Relaxed surfaces of Ca2MoRe2O12 (C2/c)

Miller indices refer to the conventional cell with roughly a = 7.6 Å, b = 11.5 Å, c = 11.7 Å, beta = 109.0°. A slab's termination, or an adsorbate's site, needn't be the most stable one. Unless it was free, the lattice is the bulk crystal's, which may come from another functional.

A (110) slab (8 Ca, 4 Mo, 48 O and 8 Re atoms), relaxed in r2SCAN with the first 32 atoms held:
68
Lattice="6.9017 0 0 2.1117 11.5422 0 0 0 29.1666" pbc="T T F"
Ca 2.852 4.867 11.83
O 5.271 4.54 12.036
Mo 6.316 3.089 12.241
O 1.233 0.725 12.285
O 2.585 9.296 12.361
O 1.026 3.617 12.68
Re 2.816 1.295 12.773
O 1.418 6.656 12.838
O 6.005 11.487 12.847
Ca 8.336 11.09 13.398
O 5.717 1.94 13.489
O 5.629 6.803 13.606
O 3.37 5.317 14.22
O 7.35 8.969 14.184
O 2.841 2.036 14.332
Re 8.273 7.523 14.358
Re 4.926 5.779 14.808
O 3.456 11.266 14.835
O 2.927 7.985 14.947
O 5.849 4.333 14.983
O 7.57 6.499 15.561
O 7.483 11.362 15.677
Ca 4.863 2.212 15.769
O 7.194 1.815 16.319
O 4.879 6.646 16.329
Re 1.37 0.465 16.393
O 5.271 9.685 16.486
O 3.712 4.006 16.805
O 2.952 1.034 16.881
Mo 6.883 10.213 16.926
O 7.928 8.762 17.131
Ca 3.445 8.435 17.337
O 1.312 4.864 7.167
O 1.016 2.439 8.546
O 6.462 9.803 8.525
Re 1.257 4.159 8.708
O 2.76 4.43 9.533
O 3.205 9.61 9.633
O 6.937 4.938 9.684
Ca 0.708 0.441 9.849
O 2.997 0.131 10.063
Re 6.237 10.345 10.113
O 8.003 7.832 10.366
O 7.769 10.962 10.713
O 6.383 2.196 10.752
Mo 2.695 8.423 10.829
O 3.765 6.965 10.992
O 5.653 9.067 11.123
Ca 6.09 6.697 11.214
O 3.393 2.455 11.639
O 2.905 10.847 17.527
O 7.546 4.234 18.043
Ca 7.109 6.605 17.953
O 2.532 6.337 18.174
Mo 3.602 4.879 18.337
O 6.816 11.106 18.415
O 5.43 2.339 18.454
O 5.196 5.47 18.8
O 1.189 1.629 19.104
Re 6.962 2.957 19.054
Ca 3.478 1.319 19.317
O 3.092 3.692 19.534
O 6.262 8.364 19.483
O 3.537 8.872 19.634
Re 5.04 9.143 20.458
O 6.737 3.499 20.641
O 5.281 10.863 20.62
O 4.985 8.438 22

A (11-1) slab (8 Ca, 4 Mo, 48 O and 8 Re atoms), relaxed in r2SCAN with the first 38 atoms held:
68
Lattice="6.9017 0 0 -2.0739 11.5265 0 0 0 30.1865" pbc="T T F"
Ca 0.136 2.244 11.813
O 5.212 0.734 11.874
O 5.271 5.601 12.209
Ca 3.445 4.091 12.27
O 1.027 4.477 12.268
O 0.581 7.452 12.409
O 4.953 10.045 12.439
Mo -0.019 5.817 12.861
Re 3.481 7.622 13.358
O 5.604 3.23 13.614
O 2.904 6.032 13.693
Ca 0.073 9.434 13.751
O 2.404 8.806 14.009
O 0.654 1.362 14.079
O 5.064 7.847 14.073
O 3.133 0.123 14.206
O 2.913 2.948 14.344
O -0.131 5.722 14.606
Re 2.21 1.443 14.823
Re 5.557 3.161 15.364
O -1.078 10.409 15.58
O 4.854 1.656 15.842
O 4.634 4.481 15.98
O 0.211 3.242 16.107
O 0.629 8.284 16.114
O 3.289 7.325 16.177
Ca 5.62 6.697 16.435
O 2.789 10.099 16.493
O 2.163 1.375 16.572
Re 2.212 8.509 16.829
Mo -1.19 10.314 17.326
O 0.74 6.086 17.747
O 5.112 8.678 17.778
O 6.74 0.127 17.919
Ca 4.322 0.513 17.917
O 0.422 10.529 17.978
O 2.555 3.871 18.313
Ca 0.729 2.36 18.374
O 1.648 4.547 7.592
Re 1.463 4.679 9.269
O 3.611 0.588 9.578
O 1.021 6.33 9.645
O 0.254 3.54 9.786
O 2.996 4.331 10.019
O -0.893 9.118 9.965
O 3.338 9.913 10.058
O 0.588 0.313 10.32
Ca 1.371 8.514 10.466
Re 4.913 10.234 10.711
Mo 3.562 0.504 11.269
O 3.444 7.775 11.639
O 0.872 10.373 11.735
O 2.539 1.896 11.84
O 5.227 2.709 18.346
O 4.821 5.758 18.452
O 2.249 8.355 18.548
Mo 4.205 4.1 18.917
Re 0.78 5.897 19.476
Ca 4.322 7.617 19.721
O 0.277 4.292 19.867
O 2.355 6.218 20.128
O 4.771 0.273 20.168
O -0.316 7.013 20.221
O 0.611 1.064 20.4
O 4.672 9.8 20.541
O 4.156 4.017 20.608
Re 4.23 11.452 20.917
O 6.119 0.057 22.595

A (10-1) slab (12 Ca, 6 Mo, 72 O and 12 Re atoms), relaxed in r2SCAN with the first 58 atoms held:
102
Lattice="11.5222 0 0 0 11.7115 0 0 0 29.9554" pbc="T T F"
O 6.342 3.669 12.346
O 10.941 9.525 12.346
Ca 7.243 0.005 12.522
O 3.197 4.437 12.46
Ca 10.04 5.861 12.522
O 2.564 10.293 12.46
Re 4.263 5.794 12.562
Re 1.498 11.65 12.562
O 2.397 1.4 12.727
O 3.364 7.256 12.727
O 11.221 2.243 12.793
O 6.063 8.099 12.793
O 5.46 1.168 13.564
O 8.158 2.011 13.63
O 0.301 7.024 13.564
O 9.126 7.867 13.63
Ca 1.482 3.407 13.835
Re 7.259 3.473 13.795
Ca 4.279 9.262 13.835
Re 10.024 9.329 13.795
O 8.325 4.83 13.897
O 8.958 10.686 13.897
O 5.18 5.598 14.011
O 0.581 11.454 14.011
O 11 4.631 14.707
O 6.283 10.486 14.707
O 2.319 5.447 14.895
O 3.442 11.303 14.895
Mo 4.427 1.095 14.978
Mo 1.334 6.95 14.978
O 3.442 2.598 15.061
O 2.319 8.454 15.061
O 6.283 3.414 15.248
O 11 9.27 15.248
O 0.581 2.447 15.944
O 5.18 8.303 15.944
O 8.958 3.215 16.059
Ca 4.279 4.638 16.121
O 8.325 9.071 16.059
Ca 1.482 10.494 16.121
Re 10.024 4.572 16.16
Re 7.259 10.428 16.16
O 8.158 0.178 16.326
O 9.126 6.034 16.326
O 5.46 1.021 16.391
O 0.301 6.877 16.391
O 2.397 0.789 17.228
O 6.063 5.802 17.163
O 3.364 6.645 17.228
O 11.221 11.657 17.163
Ca 7.243 2.184 17.433
Re 1.498 2.251 17.394
Ca 10.04 8.04 17.433
Re 4.263 8.107 17.394
O 2.564 3.608 17.496
O 3.197 9.464 17.496
O 10.941 4.376 17.61
O 6.342 10.231 17.61
O 6.038 0.789 7.725
O 11.245 6.644 7.725
O 8.78 5.822 8.723
O 8.503 11.678 8.723
Re 7.082 0.917 9.051
Re 10.201 6.773 9.051
O 7.44 2.612 9.3
O 9.843 8.468 9.3
O 11.032 2.371 9.979
O 6.252 8.227 9.979
Ca 7.365 4.74 10.314
Ca 9.918 10.596 10.314
O 6.256 0.298 10.453
O 11.027 6.153 10.453
O 5.264 5.798 11.143
O 0.497 11.654 11.143
O 9.08 0.809 11.32
O 8.203 6.665 11.32
Mo 10.119 2.305 11.405
Mo 7.165 8.161 11.405
O 9.197 3.868 11.479
O 8.086 9.724 11.479
O 8.086 4.177 18.477
O 9.197 10.033 18.477
O 9.08 1.38 18.635
Mo 7.165 5.74 18.55
O 8.203 7.236 18.635
Mo 10.119 11.596 18.55
O 0.497 2.247 18.812
O 5.264 8.102 18.812
O 6.256 1.892 19.502
O 11.027 7.747 19.502
Ca 9.918 3.305 19.641
Ca 7.365 9.161 19.641
O 6.252 5.674 19.977
O 11.032 11.53 19.977
O 9.843 5.433 20.655
O 7.44 11.289 20.655
Re 7.082 1.272 20.905
Re 10.201 7.128 20.905
O 8.503 2.223 21.232
O 8.78 8.078 21.232
O 6.038 1.4 22.231
O 11.245 7.256 22.231

A (11-2) slab (12 Ca, 6 Mo, 72 O and 12 Re atoms), relaxed in r2SCAN:
102
Lattice="6.9017 0 0 0.6422 14.5948 0 0 0 31.459" pbc="T T F"
O 4.639 6.158 7.377
O 5.821 1.996 7.517
O 2.54 11.334 7.514
O 3.129 4.404 8.947
Mo 6.156 1.333 9.039
Re 4.353 5.637 8.961
O 6.556 14.17 8.978
Re 2.737 11.659 9.163
O 3.608 13.144 9.346
O 0.877 1.834 9.596
O 5.829 4.993 9.618
O 3.866 7.014 9.927
O 3.817 10.465 9.862
O 1.165 11.693 9.926
O 5.025 2.092 10.27
Ca 5.817 12.51 10.286
Ca 2.811 2.541 10.398
Ca 4.109 8.695 11.498
O 1.818 9.299 11.454
Ca 6.104 3.803 11.583
O 3.724 4.321 11.722
O 6.11 10.255 11.738
O 6.521 14.183 11.753
O 1.051 5.28 12.014
O 3.308 0.678 12.117
O 4.393 12.415 12.252
O 6.102 7.567 12.425
O 1.389 2.603 12.467
Re 0.768 10.143 12.525
Re 4.872 0.492 12.818
Mo 2.632 5.266 12.772
O 1.346 11.737 12.854
O 3.214 6.957 12.962
O 5.552 2.06 13.074
O 3.638 9.93 13.508
O 5.606 5.095 13.615
O 0.676 0.239 13.82
Mo 4.25 11.601 13.796
Re 6.156 6.697 13.921
Re 1.37 1.806 14.024
O 0.763 9.28 14.024
O 2.528 4.487 14.345
O 5.485 14.252 14.358
O 5.868 11.503 14.461
O 0.843 6.633 14.64
O 2.932 1.589 14.731
O 3.193 12.554 14.899
O 5.073 7.478 15.017
Ca 2.755 8.179 15.004
O 0.438 2.727 15.142
Ca 0.786 12.881 15.083
O 3.785 9.963 16.317
O 6.052 5.212 16.442
Ca 4.08 14.404 16.376
Ca 1.469 4.51 16.455
O 1.03 0.136 16.56
O 1.291 11.101 16.728
O 3.38 6.056 16.819
O 5.257 1.187 16.998
O 1.696 8.203 17.113
O 6.283 13.032 17.101
O 3.461 3.409 17.435
Re 2.853 10.884 17.435
Re 4.97 5.993 17.538
O 3.547 12.451 17.639
Mo 6.875 1.089 17.663
O 5.519 7.595 17.844
O 0.585 2.759 17.951
O 5.574 10.63 18.385
O 1.01 5.733 18.497
O 2.878 0.953 18.605
Re 6.253 12.198 18.641
Mo 1.591 7.424 18.687
Re 3.455 2.547 18.934
O 5.023 5.123 19.034
O 2.834 10.087 18.992
O 6.732 0.274 19.207
O 0.915 12.012 19.342
O 3.173 7.41 19.445
O 5.015 2.434 19.721
O 0.5 8.369 19.737
O 5.247 13.102 19.706
Ca 5.021 8.886 19.876
O 2.406 3.391 20.005
Ca 7.016 3.995 19.961
Ca 1.413 10.149 21.061
Ca 5.308 0.18 21.173
O 6.1 10.597 21.189
O 3.059 0.997 21.533
O 0.358 5.676 21.532
O 0.407 2.225 21.597
O 5.296 7.696 21.84
O 3.346 10.855 21.863
O 1.257 14.14 22.113
Re 1.486 1.03 22.296
Mo 4.969 11.357 22.42
Re 6.773 7.053 22.498
O 1.094 8.286 22.512
O 5.211 13.115 22.481
O 1.683 1.356 23.945
O 5.305 10.693 23.942
O 6.486 6.532 24.082
